Relaxed structures from a DFT study of the reaction N-H* + Ir(acac)3 → N-Ir(acac)2* + Hacac (first ligand exchange) on β-Si3N4(0001) with 6.0 NH2 and 6.0 NH per nm²

They can include metastable forms and reference structures, such as a clean host or a free molecule. Learned potentials proposed many of the starting structures, and made any amorphous part.

A slab (C15H66IrN69O6Si45), relaxed in r2SCAN+rVV10 with the first 60 atoms held:
202
Lattice="13.1581 0 0 -6.5791 11.3953 0 0 0 27.5" pbc="T T F"
H 10.907 0.976 6
H 6.859 1.361 6
H 1.971 1.461 6
H 4.328 4.775 6
H 0.28 5.159 6
H 8.55 5.26 6
H -2.251 8.573 6
H 6.859 8.958 6
H 1.971 9.058 6
H 4.546 1.866 6.36
H -0.657 2.727 6.36
H 9.269 3.005 6.359
H -2.033 5.664 6.36
H 5.922 6.525 6.36
H 2.689 6.803 6.359
H 4.546 9.463 6.36
H -0.657 10.323 6.36
H -3.89 10.602 6.359
N 8.772 0 7.197
Si 10.487 0.212 7.197
Si 7.731 1.379 7.197
Si 1.52 2.207 7.197
N -0.203 2.392 7.197
N 4.609 2.426 7.197
N 8.752 2.779 7.197
N 2.193 3.798 7.197
Si 3.908 4.011 7.197
Si 1.152 5.177 7.197
Si 8.099 6.006 7.197
N -1.97 6.225 7.197
N 6.376 6.191 7.197
N 2.173 6.577 7.197
N -4.386 7.597 7.197
Si -2.672 7.809 7.197
Si 7.731 8.975 7.197
Si 1.52 9.804 7.197
N -0.203 9.989 7.197
N 4.609 10.023 7.197
N -4.406 10.375 7.197
N 4.386 0 8.649
N 10.985 1.02 8.649
N 1.97 1.372 8.649
N 6.783 1.406 8.649
Si 5.059 1.591 8.649
Si -1.152 2.42 8.649
Si 9.251 3.586 8.649
N -2.193 3.799 8.649
N 4.406 4.818 8.649
N 0.203 5.205 8.649
N 8.549 5.171 8.649
Si -1.52 5.389 8.649
Si 5.427 6.218 8.649
Si 2.672 7.384 8.649
N 4.386 7.597 8.649
N -2.173 8.617 8.649
N 1.97 8.969 8.649
N 6.782 9.003 8.649
Si 5.059 9.188 8.649
Si -1.152 10.017 8.649
Si -3.908 11.183 8.649
N 8.773 0.001 10.131
Si 10.494 0.2 10.103
Si 7.738 1.391 10.102
Si 1.506 2.207 10.103
N -0.219 2.39 10.096
N 4.617 2.413 10.095
N 8.76 2.792 10.095
N 2.194 3.797 10.13
Si 3.915 3.998 10.102
Si 1.16 5.188 10.101
Si 8.085 6.006 10.102
N -1.962 6.211 10.093
N 6.36 6.19 10.095
N 2.182 6.59 10.093
N -4.387 7.597 10.13
Si -2.666 7.796 10.101
Si 7.738 8.987 10.103
Si 1.506 9.806 10.101
N -0.219 9.989 10.093
N 4.618 10.01 10.096
N -4.399 10.39 10.096
N 4.384 0.001 11.649
N 10.992 1 11.559
N 1.949 1.375 11.559
N 6.795 1.421 11.557
Si 5.076 1.587 11.557
Si -1.163 2.407 11.558
Si 9.246 3.602 11.557
N -2.193 3.796 11.649
N 4.412 4.8 11.556
N 0.217 5.216 11.554
N 8.529 5.174 11.556
Si -1.502 5.383 11.552
Si 5.416 6.206 11.557
Si 2.669 7.403 11.552
N 4.388 7.598 11.649
N -2.171 8.599 11.554
N 1.954 8.976 11.554
N 6.795 9.019 11.559
Si 5.075 9.185 11.558
Si -1.167 10.005 11.552
Si -3.913 11.198 11.558
N -0.158 2.423 12.943
N 4.565 2.452 12.94
N 8.752 2.727 12.94
N -2.02 6.246 12.928
N 6.42 6.216 12.94
N 2.18 6.523 12.928
N -0.159 10.022 12.928
N 4.56 10.047 12.944
N -4.402 10.321 12.943
Si 10.475 0.226 13.021
Si 7.725 1.363 13.019
Si 1.537 2.211 13.021
Si 3.897 4.024 13.019
Si 1.147 5.165 13.017
Si 8.116 6.008 13.019
Si -2.679 7.819 13.017
Si 7.725 8.958 13.021
Si 1.532 9.806 13.018
N 8.772 0 13.182
N 2.193 3.799 13.182
N -4.386 7.597 13.181
H 4.148 1.821 13.623
H 9.507 2.683 13.623
H -0.494 3.107 13.62
H -2.421 5.616 13.62
H 2.927 6.489 13.618
H 6.082 6.892 13.623
H 4.135 9.414 13.621
H -3.641 10.268 13.62
H -0.504 10.685 13.619
N 10.914 1.13 14.432
N 6.728 1.292 14.43
N 2.1 1.379 14.432
N 4.334 4.923 14.43
N 0.155 5.125 14.428
N 8.675 5.181 14.43
N -2.22 8.7 14.426
N 6.723 8.886 14.432
N 2.064 8.967 14.428
H 1.786 0.427 14.559
H 11.896 1.331 14.561
H 6.065 2.039 14.577
H 8.36 4.234 14.579
H 5.313 5.123 14.576
H -0.463 5.914 14.563
H 1.693 8.035 14.559
H -1.228 8.846 14.56
H 6.057 9.635 14.562
H 10.49 0.789 15.284
H 7.215 1.045 15.281
H 2.016 1.915 15.285
H 3.88 4.62 15.281
H 0.659 4.953 15.289
H 8.65 5.728 15.28
H -2.618 8.353 15.289
H 7.23 8.688 15.284
H 1.954 9.486 15.29
H -1.929 4.46 15.684
H 3.652 7.397 15.711
H -1.748 10.871 15.668
C -2.087 4.28 16.747
C -1.876 11.07 16.732
C 3.864 7.457 16.778
H 4.842 0.736 16.924
H 10.07 3.883 16.906
H -1.357 3.522 17.047
H 4.721 6.828 17.012
H 4.122 8.499 16.984
H -2.907 10.798 16.976
O -0.747 6.13 17.281
O 1.594 7.734 17.299
O -0.967 8.976 17.272
C -1.841 5.523 17.549
C 2.659 7.088 17.59
C -0.949 10.224 17.553
Ir -0.056 7.618 18.448
C -2.779 5.904 18.519
C -0.174 10.834 18.549
H 6.337 0.516 18.609
H 9.481 5.305 18.568
C 2.784 6.111 18.588
H 3.749 5.63 18.662
C 1.827 5.715 19.528
C -2.673 6.933 19.459
C 0.641 10.216 19.502
O -1.671 7.705 19.629
O 0.656 6.202 19.67
O 0.803 8.96 19.66
H 7.82 0.724 20.331
H 1.476 3.784 20.348
H 8.526 6.501 20.264
H -4.162 8.215 20.278
H 3.18 4.28 20.411
C -3.805 7.192 20.41
H 2.472 10.838 20.393
C 2.154 4.625 20.508
C 1.406 11.055 20.484
H -3.441 7.111 21.436
H 1.983 4.985 21.523
H 1.11 10.783 21.499

A slab (C15H66IrN69O6Si45), relaxed in r2SCAN+rVV10 with the first 60 atoms held:
202
Lattice="13.1581 0 0 -6.5791 11.3953 0 0 0 27.5" pbc="T T F"
H 10.907 0.976 6
H 6.859 1.361 6
H 1.971 1.461 6
H 4.328 4.775 6
H 0.28 5.159 6
H 8.55 5.26 6
H -2.251 8.573 6
H 6.859 8.958 6
H 1.971 9.058 6
H 4.546 1.866 6.36
H -0.657 2.727 6.36
H 9.269 3.005 6.359
H -2.033 5.664 6.36
H 5.922 6.525 6.36
H 2.689 6.803 6.359
H 4.546 9.463 6.36
H -0.657 10.323 6.36
H -3.89 10.602 6.359
N 8.772 0 7.197
Si 10.487 0.212 7.197
Si 7.731 1.379 7.197
Si 1.52 2.207 7.197
N -0.203 2.392 7.197
N 4.609 2.426 7.197
N 8.752 2.779 7.197
N 2.193 3.798 7.197
Si 3.908 4.011 7.197
Si 1.152 5.177 7.197
Si 8.099 6.006 7.197
N -1.97 6.225 7.197
N 6.376 6.191 7.197
N 2.173 6.577 7.197
N -4.386 7.597 7.197
Si -2.672 7.809 7.197
Si 7.731 8.975 7.197
Si 1.52 9.804 7.197
N -0.203 9.989 7.197
N 4.609 10.023 7.197
N -4.406 10.375 7.197
N 4.386 0 8.649
N 10.985 1.02 8.649
N 1.97 1.372 8.649
N 6.783 1.406 8.649
Si 5.059 1.591 8.649
Si -1.152 2.42 8.649
Si 9.251 3.586 8.649
N -2.193 3.799 8.649
N 4.406 4.818 8.649
N 0.203 5.205 8.649
N 8.549 5.171 8.649
Si -1.52 5.389 8.649
Si 5.427 6.218 8.649
Si 2.672 7.384 8.649
N 4.386 7.597 8.649
N -2.173 8.617 8.649
N 1.97 8.969 8.649
N 6.782 9.003 8.649
Si 5.059 9.188 8.649
Si -1.152 10.017 8.649
Si -3.908 11.183 8.649
N 8.772 0.001 10.13
Si 10.493 0.2 10.103
Si 7.738 1.391 10.102
Si 1.506 2.207 10.103
N -0.219 2.391 10.096
N 4.617 2.412 10.095
N 8.76 2.792 10.095
N 2.194 3.798 10.131
Si 3.915 3.998 10.102
Si 1.16 5.188 10.101
Si 8.085 6.006 10.101
N -1.962 6.211 10.093
N 6.36 6.19 10.095
N 2.182 6.59 10.093
N -4.387 7.597 10.131
Si -2.666 7.797 10.101
Si 7.738 8.988 10.103
Si 1.506 9.806 10.101
N -0.22 9.989 10.093
N 4.619 10.01 10.096
N -4.399 10.39 10.096
N 4.384 0.001 11.649
N 10.993 1 11.559
N 1.949 1.376 11.559
N 6.796 1.422 11.557
Si 5.076 1.587 11.557
Si -1.162 2.407 11.558
Si 9.246 3.601 11.556
N 10.965 3.796 11.647
N 4.413 4.8 11.556
N 0.217 5.216 11.555
N 8.53 5.174 11.556
Si -1.502 5.382 11.552
Si 5.415 6.207 11.556
Si 2.668 7.403 11.552
N 4.388 7.598 11.648
N -2.17 8.598 11.555
N 1.953 8.975 11.553
N 6.796 9.02 11.559
Si 5.075 9.185 11.558
Si -1.166 10.005 11.553
Si -3.913 11.199 11.558
N -0.158 2.423 12.943
N 4.565 2.452 12.94
N 8.753 2.728 12.94
N -2.021 6.244 12.928
N 6.42 6.218 12.939
N 2.181 6.521 12.927
N -0.159 10.02 12.929
N 4.56 10.047 12.944
N -4.401 10.321 12.943
Si 10.475 0.226 13.021
Si 7.725 1.363 13.019
Si 1.537 2.211 13.021
Si 3.897 4.024 13.018
Si 1.146 5.165 13.019
Si 8.115 6.009 13.017
Si -2.679 7.818 13.019
Si 7.726 8.959 13.021
Si 1.532 9.806 13.018
N 8.772 0 13.18
N 2.193 3.799 13.182
N -4.385 7.597 13.182
H 4.147 1.82 13.623
H 9.509 2.681 13.622
H -0.495 3.106 13.622
H -2.423 5.612 13.618
H 2.929 6.487 13.616
H 6.084 6.899 13.62
H 4.127 9.414 13.618
H -3.64 10.269 13.62
H -0.504 10.682 13.621
N 10.913 1.13 14.432
N 6.73 1.293 14.43
N 2.1 1.379 14.432
N 4.336 4.922 14.43
N 0.156 5.121 14.431
N 8.668 5.179 14.433
N -2.219 8.696 14.43
N 6.723 8.888 14.431
N 2.072 8.969 14.423
H 1.784 0.427 14.56
H 11.894 1.332 14.564
H 6.065 2.038 14.579
H 8.348 4.229 14.564
H 5.317 5.121 14.571
H -0.481 5.897 14.553
H 1.718 8.032 14.555
H -1.228 8.836 14.575
H 6.052 9.634 14.554
H 10.484 0.795 15.284
H 7.213 1.039 15.281
H 2.014 1.915 15.285
H 3.891 4.609 15.282
H 0.673 4.984 15.291
H 8.581 5.72 15.283
H -2.63 8.354 15.29
H 7.23 8.701 15.286
H 1.969 9.481 15.289
H 3.812 7.299 15.649
H -1.789 10.871 15.644
H -2.304 4.768 15.834
H -1.132 3.84 16.742
C 4.013 7.572 16.686
H 4.181 8.651 16.694
C -1.856 11.112 16.704
H 4.839 0.79 16.844
C -2.013 4.473 16.846
H 4.916 7.062 17.016
H -2.861 10.821 17.027
H 10.329 3.9 17.282
O 1.758 7.865 17.269
O -0.839 9.072 17.258
O -0.586 6.261 17.366
C -0.856 10.328 17.501
C 2.839 7.245 17.561
C -1.683 5.68 17.672
C -0.059 10.997 18.44
H 6.418 0.677 18.467
Ir 0.138 7.787 18.463
C 3.003 6.322 18.602
H 3.977 5.857 18.673
C -2.575 6.076 18.678
H 9.686 5.48 18.775
C 0.816 10.44 19.378
C 2.074 5.956 19.58
C -2.435 7.127 19.59
O 1.018 9.196 19.582
O 0.899 6.431 19.724
O -1.434 7.911 19.696
H 2.676 11.253 20.013
H 7.897 0.986 20.183
C 1.618 11.34 20.272
H -3.892 8.423 20.441
H 1.795 4.043 20.47
H 3.477 4.608 20.519
H 8.799 6.708 20.483
C 2.438 4.916 20.6
C -3.528 7.403 20.581
H 1.514 11.013 21.307
H 2.248 5.307 21.601
H -3.123 7.344 21.593

A slab (C15H66IrN69O6Si45), relaxed in r2SCAN+rVV10 with the first 60 atoms held:
202
Lattice="13.1581 0 0 -6.5791 11.3953 0 0 0 27.5" pbc="T T F"
H 10.907 0.976 6
H 6.859 1.361 6
H 1.971 1.461 6
H 4.328 4.775 6
H 0.28 5.159 6
H 8.55 5.26 6
H -2.251 8.573 6
H 6.859 8.958 6
H 1.971 9.058 6
H 4.546 1.866 6.36
H -0.657 2.727 6.36
H 9.269 3.005 6.359
H -2.033 5.664 6.36
H 5.922 6.525 6.36
H 2.689 6.803 6.359
H 4.546 9.463 6.36
H -0.657 10.323 6.36
H -3.89 10.602 6.359
N 8.772 0 7.197
Si 10.487 0.212 7.197
Si 7.731 1.379 7.197
Si 1.52 2.207 7.197
N -0.203 2.392 7.197
N 4.609 2.426 7.197
N 8.752 2.779 7.197
N 2.193 3.798 7.197
Si 3.908 4.011 7.197
Si 1.152 5.177 7.197
Si 8.099 6.006 7.197
N -1.97 6.225 7.197
N 6.376 6.191 7.197
N 2.173 6.577 7.197
N -4.386 7.597 7.197
Si -2.672 7.809 7.197
Si 7.731 8.975 7.197
Si 1.52 9.804 7.197
N -0.203 9.989 7.197
N 4.609 10.023 7.197
N -4.406 10.375 7.197
N 4.386 0 8.649
N 10.985 1.02 8.649
N 1.97 1.372 8.649
N 6.783 1.406 8.649
Si 5.059 1.591 8.649
Si -1.152 2.42 8.649
Si 9.251 3.586 8.649
N -2.193 3.799 8.649
N 4.406 4.818 8.649
N 0.203 5.205 8.649
N 8.549 5.171 8.649
Si -1.52 5.389 8.649
Si 5.427 6.218 8.649
Si 2.672 7.384 8.649
N 4.386 7.597 8.649
N -2.173 8.617 8.649
N 1.97 8.969 8.649
N 6.782 9.003 8.649
Si 5.059 9.188 8.649
Si -1.152 10.017 8.649
Si -3.908 11.183 8.649
N 8.772 0 10.127
Si 10.493 0.2 10.102
Si 7.739 1.39 10.102
Si 1.506 2.208 10.102
N -0.218 2.391 10.095
N 4.618 2.413 10.095
N 8.761 2.792 10.094
N 2.193 3.799 10.131
Si 3.914 3.998 10.102
Si 1.159 5.189 10.102
Si 8.085 6.006 10.101
N -1.961 6.211 10.095
N 6.36 6.19 10.095
N 2.18 6.591 10.095
N -4.386 7.597 10.13
Si -2.665 7.797 10.101
Si 7.739 8.987 10.101
Si 1.506 9.805 10.102
N -0.22 9.989 10.094
N 4.617 10.009 10.094
N -4.398 10.39 10.095
N 4.387 0.003 11.649
N 10.993 0.998 11.557
N 1.954 1.379 11.557
N 6.797 1.423 11.557
Si 5.078 1.59 11.558
Si -1.162 2.404 11.558
Si 9.249 3.601 11.555
N -2.191 3.796 11.648
N 4.41 4.801 11.557
N 0.217 5.217 11.558
N 8.531 5.174 11.555
Si -1.503 5.383 11.556
Si 5.412 6.207 11.554
Si 2.663 7.402 11.557
N 4.383 7.596 11.647
N -2.167 8.599 11.555
N 1.948 8.973 11.557
N 6.795 9.016 11.554
Si 5.074 9.182 11.554
Si -1.164 10.007 11.555
Si -3.91 11.201 11.555
N -0.156 2.416 12.94
N 4.568 2.456 12.941
N 8.762 2.726 12.937
N -2.018 6.246 12.939
N 6.418 6.223 12.935
N 2.171 6.526 12.94
N -0.162 10.02 12.938
N 4.563 10.042 12.937
N -4.403 10.324 12.937
Si 10.478 0.22 13.021
Si 7.73 1.364 13.019
Si 1.538 2.209 13.021
Si 3.899 4.026 13.021
Si 1.145 5.161 13.02
Si 8.111 6.01 13.014
Si -2.681 7.82 13.015
Si 7.726 8.962 13.014
Si 1.533 9.809 13.021
N 8.773 -0.001 13.164
N 2.194 3.799 13.187
N -4.386 7.597 13.18
H 4.168 1.824 13.633
H 9.524 2.667 13.612
H -0.507 3.073 13.635
H -2.436 5.614 13.62
H 2.918 6.496 13.632
H 6.08 6.901 13.617
H 4.141 9.414 13.619
H -3.647 10.278 13.62
H -0.495 10.702 13.618
N 10.912 1.101 14.436
N 6.752 1.305 14.441
N 2.097 1.376 14.434
N 4.34 4.928 14.433
N 0.148 5.098 14.438
N 8.655 5.171 14.425
N -2.242 8.718 14.426
N 6.731 8.895 14.426
N 2.075 8.992 14.442
H 8.317 4.225 14.54
H 1.771 0.428 14.563
H 11.894 1.27 14.596
H 6.119 2.077 14.595
H 5.324 5.125 14.558
H -0.514 5.854 14.554
H 1.722 8.058 14.597
H -1.261 8.923 14.562
H 6.065 9.643 14.565
H 10.448 0.775 15.276
H 7.279 1.086 15.279
H 2.004 1.914 15.285
H 3.927 4.573 15.285
H 0.679 4.95 15.287
H 8.562 5.699 15.282
H -2.672 8.382 15.276
H 7.24 8.69 15.274
H 2.004 9.557 15.281
H 4.068 8.282 15.745
H 9.99 3.369 15.831
H -1.398 11.32 15.768
H -1.486 3.511 16.356
C 10.639 3.423 16.698
C 4.358 8.167 16.791
C -1.613 11.114 16.819
H 5.356 8.597 16.897
H -1.685 10.03 16.926
H 4.397 7.108 17.04
H 4.014 0.171 17.086
O 9.397 1.536 17.345
H 10.402 4.332 17.261
O 3.301 10.166 17.38
O 0.656 11.111 17.383
C 10.445 2.23 17.584
C 6.091 0.214 17.674
C 3.411 8.923 17.669
Ir 8.84 0.029 18.555
C 11.388 1.985 18.591
H -0.924 2.659 18.613
C 5.831 1.146 18.686
C 2.744 8.252 18.702
H 4.808 1.488 18.76
H 2.932 7.19 18.771
C 11.358 0.998 19.579
C 6.727 1.68 19.617
O 7.958 1.371 19.75
C 1.878 8.788 19.66
O 10.434 0.137 19.762
O 1.56 10.016 19.793
H 0.09 1.653 20.396
H 5.193 2.932 20.484
H 6.827 3.63 20.465
H 1.515 6.841 20.527
H 6.363 11.3 20.488
C 12.487 0.894 20.563
C 6.252 2.712 20.599
H 0.155 7.983 20.615
C 1.24 7.883 20.674
H 12.094 0.99 21.576
H 6.443 2.36 21.614
H 1.537 8.198 21.676

A slab (C15H66IrN69O6Si45), relaxed in r2SCAN+rVV10 with the first 60 atoms held:
202
Lattice="13.1581 0 0 -6.5791 11.3953 0 0 0 27.5" pbc="T T F"
H 10.907 0.976 6
H 6.859 1.361 6
H 1.971 1.461 6
H 4.328 4.775 6
H 0.28 5.159 6
H 8.55 5.26 6
H -2.251 8.573 6
H 6.859 8.958 6
H 1.971 9.058 6
H 4.546 1.866 6.36
H -0.657 2.727 6.36
H 9.268 3.005 6.359
H -2.033 5.664 6.36
H 5.922 6.525 6.36
H 2.69 6.803 6.359
H 4.546 9.463 6.36
H -0.657 10.323 6.36
H -3.89 10.602 6.359
N 8.772 0 7.197
Si 10.487 0.212 7.197
Si 7.731 1.378 7.197
Si 1.52 2.207 7.197
N -0.203 2.392 7.197
N 4.609 2.426 7.197
N 8.752 2.779 7.197
N 2.193 3.798 7.197
Si 3.908 4.011 7.197
Si 1.152 5.177 7.197
Si 8.099 6.006 7.197
N -1.97 6.225 7.197
N 6.376 6.19 7.197
N 2.173 6.577 7.197
N -4.386 7.597 7.197
Si -2.672 7.809 7.197
Si 7.731 8.975 7.197
Si 1.52 9.804 7.197
N -0.203 9.989 7.197
N 4.609 10.023 7.197
N -4.406 10.375 7.197
N 4.386 0 8.649
N 10.985 1.02 8.649
N 1.97 1.372 8.649
N 6.782 1.406 8.649
Si 5.059 1.591 8.649
Si -1.152 2.42 8.649
Si 9.251 3.586 8.649
N -2.193 3.798 8.649
N 4.406 4.818 8.649
N 0.203 5.205 8.649
N 8.549 5.171 8.649
Si -1.52 5.39 8.649
Si 5.427 6.218 8.649
Si 2.672 7.384 8.649
N 4.386 7.597 8.649
N -2.173 8.617 8.649
N 1.97 8.969 8.649
N 6.782 9.003 8.649
Si 5.059 9.188 8.649
Si -1.152 10.017 8.649
Si -3.908 11.183 8.649
N 8.772 0 10.128
Si 10.493 0.2 10.103
Si 7.738 1.39 10.103
Si 1.506 2.208 10.102
N -0.219 2.391 10.096
N 4.618 2.414 10.096
N 8.761 2.792 10.095
N 2.193 3.798 10.131
Si 3.914 3.998 10.102
Si 1.159 5.189 10.102
Si 8.084 6.006 10.101
N -1.961 6.211 10.095
N 6.359 6.19 10.095
N 2.18 6.591 10.096
N -4.386 7.597 10.13
Si -2.665 7.797 10.101
Si 7.738 8.988 10.101
Si 1.506 9.805 10.103
N -0.219 9.99 10.095
N 4.616 10.009 10.095
N -4.399 10.39 10.095
N 4.386 0.003 11.65
N 10.992 0.999 11.558
N 1.954 1.378 11.557
N 6.797 1.423 11.558
Si 5.078 1.59 11.559
Si -1.162 2.404 11.559
Si 9.249 3.601 11.555
N -2.191 3.797 11.649
N 4.408 4.801 11.557
N 0.217 5.216 11.557
N 8.532 5.174 11.554
Si -1.503 5.383 11.555
Si 5.413 6.207 11.555
Si 2.663 7.401 11.559
N 4.383 7.596 11.649
N -2.168 8.6 11.554
N 1.948 8.973 11.558
N 6.794 9.016 11.554
Si 5.073 9.182 11.555
Si -1.164 10.008 11.555
Si -3.91 11.201 11.555
N -0.157 2.413 12.941
N 4.567 2.456 12.941
N 8.759 2.728 12.938
N -2.016 6.248 12.937
N 6.419 6.219 12.937
N 2.168 6.526 12.941
N -0.163 10.02 12.938
N 4.562 10.043 12.938
N -4.403 10.324 12.937
Si 10.476 0.221 13.021
Si 7.728 1.365 13.021
Si 1.538 2.208 13.021
Si 3.897 4.027 13.021
Si 1.143 5.161 13.021
Si 8.113 6.009 13.013
Si -2.682 7.82 13.013
Si 7.726 8.961 13.013
Si 1.532 9.809 13.021
N 8.772 0 13.166
N 2.193 3.799 13.188
N -4.386 7.597 13.177
H 4.168 1.824 13.634
H 9.515 2.676 13.619
H -0.504 3.075 13.634
H -2.434 5.617 13.619
H 2.915 6.496 13.634
H 6.081 6.896 13.619
H 4.14 9.414 13.62
H -3.647 10.277 13.619
H -0.496 10.701 13.619
N 10.913 1.099 14.443
N 6.75 1.305 14.442
N 2.099 1.375 14.433
N 4.338 4.929 14.433
N 0.142 5.092 14.433
N 8.67 5.182 14.425
N -2.244 8.717 14.424
N 6.731 8.892 14.424
N 2.073 8.992 14.443
H 1.774 0.427 14.561
H 11.899 1.259 14.595
H 6.118 2.079 14.596
H 8.357 4.231 14.564
H 5.322 5.122 14.562
H -0.518 5.847 14.561
H 1.718 8.058 14.596
H -1.264 8.922 14.562
H 6.065 9.639 14.563
H 10.462 0.752 15.282
H 7.277 1.088 15.282
H 2.005 1.912 15.285
H 3.92 4.579 15.285
H 0.654 4.905 15.285
H 8.596 5.725 15.273
H -2.677 8.382 15.274
H 7.238 8.685 15.273
H 1.996 9.557 15.282
H 10.533 3.179 15.741
H -1.431 11.328 15.749
H 4.061 8.289 15.757
C 10.451 3.495 16.784
C 4.389 8.23 16.798
C -1.65 11.086 16.792
H 9.548 4.103 16.865
H 5.357 8.73 16.857
H -1.7 9.998 16.864
H -1.841 4.101 17.044
H 3.965 0.115 17.064
H 4.505 7.186 17.078
O 9.305 1.551 17.388
O 3.269 10.193 17.393
O 0.609 11.091 17.388
C 6.037 0.181 17.671
C 10.308 2.297 17.668
C 3.417 8.952 17.677
Ir 8.777 0.019 18.577
C 5.753 1.094 18.693
C 11.236 2.082 18.694
C 2.766 8.256 18.702
H 4.725 1.422 18.759
H -1.116 2.8 18.757
H 2.989 7.2 18.77
C 6.631 1.624 19.645
C 11.242 1.064 19.653
C 1.872 8.757 19.653
O 10.361 0.152 19.795
O 7.864 1.329 19.784
O 1.519 9.975 19.792
H 0.162 7.756 20.428
H 12.899 0.046 20.517
H -0.098 1.815 20.546
H 5.062 2.809 20.541
H 6.662 3.578 20.486
C 12.362 0.988 20.649
C 6.131 2.635 20.635
H 1.663 6.824 20.595
C 1.232 7.822 20.638
H 6.359 2.295 21.646
H 1.338 8.226 21.645
H 11.949 0.982 21.659

A slab (C10H58IrN69O4Si45), relaxed in r2SCAN+rVV10 with the first 60 atoms held:
187
Lattice="13.1581 0 0 -6.5791 11.3953 0 0 0 27.5" pbc="T T F"
H 10.907 0.976 6
H 6.859 1.361 6
H 1.971 1.461 6
H 4.328 4.775 6
H 0.28 5.159 6
H 8.55 5.26 6
H -2.251 8.573 6
H 6.859 8.958 6
H 1.971 9.058 6
H 4.546 1.866 6.36
H -0.657 2.727 6.36
H 9.269 3.005 6.359
H -2.033 5.664 6.36
H 5.922 6.525 6.36
H 2.689 6.803 6.359
H 4.546 9.463 6.36
H -0.657 10.323 6.36
H -3.89 10.602 6.359
N 8.772 0 7.197
Si 10.487 0.212 7.197
Si 7.731 1.379 7.197
Si 1.52 2.207 7.197
N -0.203 2.392 7.197
N 4.609 2.426 7.197
N 8.752 2.779 7.197
N 2.193 3.798 7.197
Si 3.908 4.011 7.197
Si 1.152 5.177 7.197
Si 8.099 6.006 7.197
N -1.97 6.225 7.197
N 6.376 6.191 7.197
N 2.173 6.577 7.197
N -4.386 7.597 7.197
Si -2.672 7.809 7.197
Si 7.731 8.975 7.197
Si 1.52 9.804 7.197
N -0.203 9.989 7.197
N 4.609 10.023 7.197
N -4.406 10.375 7.197
N 4.386 0 8.649
N 10.985 1.02 8.649
N 1.97 1.372 8.649
N 6.783 1.406 8.649
Si 5.059 1.591 8.649
Si -1.152 2.42 8.649
Si 9.251 3.586 8.649
N -2.193 3.799 8.649
N 4.406 4.818 8.649
N 0.203 5.205 8.649
N 8.549 5.171 8.649
Si -1.52 5.389 8.649
Si 5.427 6.218 8.649
Si 2.672 7.384 8.649
N 4.386 7.597 8.649
N -2.173 8.617 8.649
N 1.97 8.969 8.649
N 6.782 9.003 8.649
Si 5.059 9.188 8.649
Si -1.152 10.017 8.649
Si -3.908 11.183 8.649
Si 10.49 0.194 10.094
Si 7.741 1.388 10.098
Si 1.506 2.212 10.103
N -0.221 2.388 10.091
N 4.609 2.406 10.097
N 8.754 2.796 10.095
N 2.191 3.797 10.109
Si 3.91 3.998 10.089
Si 1.154 5.188 10.119
Si 8.089 6.016 10.096
N -1.952 6.215 10.103
N 6.369 6.207 10.083
N 2.178 6.589 10.096
N -4.383 7.605 10.128
Si -2.661 7.796 10.104
Si 7.739 8.994 10.105
Si 1.503 9.802 10.102
N -0.223 9.991 10.097
N 4.618 10.008 10.092
N -4.401 10.402 10.109
N 2.192 11.392 10.122
N 10.977 1 11.547
Si -1.194 2.418 11.529
N 4.439 4.802 11.517
Si 5.423 6.214 11.539
Si 5.074 9.174 11.549
N 1.935 1.385 11.589
N 6.799 1.405 11.552
Si 5.081 1.58 11.55
Si 9.239 3.618 11.552
N 10.953 3.814 11.636
N 0.231 5.214 11.59
N 8.532 5.191 11.554
Si -1.482 5.395 11.574
Si 2.657 7.394 11.562
N 4.381 7.592 11.637
N -2.176 8.604 11.56
N 1.944 8.971 11.555
N 6.8 9.033 11.563
Si -1.17 10.005 11.555
Si -3.923 11.21 11.579
N 4.378 0.001 11.659
N -0.208 2.451 12.911
N 4.608 2.468 12.931
N 8.751 2.731 12.934
N 6.434 6.248 12.915
N -0.169 10.011 12.939
N 4.546 10.027 12.925
Si 10.465 0.202 12.997
Si 7.732 1.36 13.009
Si 1.475 2.303 12.988
N 2.249 3.807 13.045
Si 3.932 4.041 12.976
Si 8.124 6.038 13.009
N -1.978 6.264 12.964
N 2.155 6.549 12.959
Si -2.665 7.828 13.032
Si 7.723 8.987 13.033
Si 1.524 9.793 13.02
N -4.432 10.385 12.994
Si 1.166 5.156 13.097
N -4.375 7.627 13.183
N 2.181 11.383 13.169
H 9.519 2.674 13.603
H -0.553 3.131 13.589
H 2.908 6.525 13.646
H 6.078 6.911 13.602
H 4.124 9.396 13.605
H -0.53 10.653 13.64
H 4.509 1.876 13.744
H -2.321 5.638 13.689
H -3.665 10.304 13.663
N 4.366 4.971 14.349
N 10.904 1.069 14.406
N 8.664 5.204 14.421
N -2.241 8.744 14.443
N 6.712 8.891 14.435
N 2.079 8.98 14.44
N 6.757 1.329 14.454
H 11.844 1.42 14.498
H 8.359 4.249 14.541
H 5.345 5.163 14.496
N 0.447 4.891 14.611
H 1.769 8.03 14.592
H -1.251 8.88 14.598
H 6.03 9.625 14.561
N 1.561 1.802 14.728
H 6.287 2.193 14.687
H 1.085 0.917 14.9
H -0.311 5.478 14.934
H 2.499 1.699 15.111
H 3.885 4.667 15.18
H 10.568 0.68 15.275
H 7.279 0.996 15.254
H 8.594 5.732 15.279
H -2.684 8.389 15.28
H 7.213 8.7 15.292
H 2.03 9.529 15.287
H 9.405 2.677 15.884
O -1.219 3.241 15.908
Ir 0.792 3.397 16.014
O 2.76 3.587 16.365
C 9.816 2.995 16.844
C 11.29 2.712 16.869
H 9.666 4.074 16.913
H 5.198 4.899 17.078
H 5.022 3.153 17.268
C 3.187 4.24 17.382
O 0.214 4.764 17.364
O 1.004 2.011 17.518
C 4.665 4.117 17.628
H 9.286 2.501 17.657
C 11.806 1.899 17.889
C -0.014 1.567 18.141
C 2.427 5.066 18.212
C 1.052 5.314 18.151
H 0.05 7.154 18.499
H 11.079 1.484 18.574
H 4.902 4.23 18.685
H -5.678 11.18 18.865
H 2.972 5.583 18.991
C 0.438 6.318 19.084
C 0.309 0.613 19.257
H -0.41 5.866 19.602
H 12.573 0.222 19.738
H 1.153 6.695 19.811
H 0.926 1.123 20.001
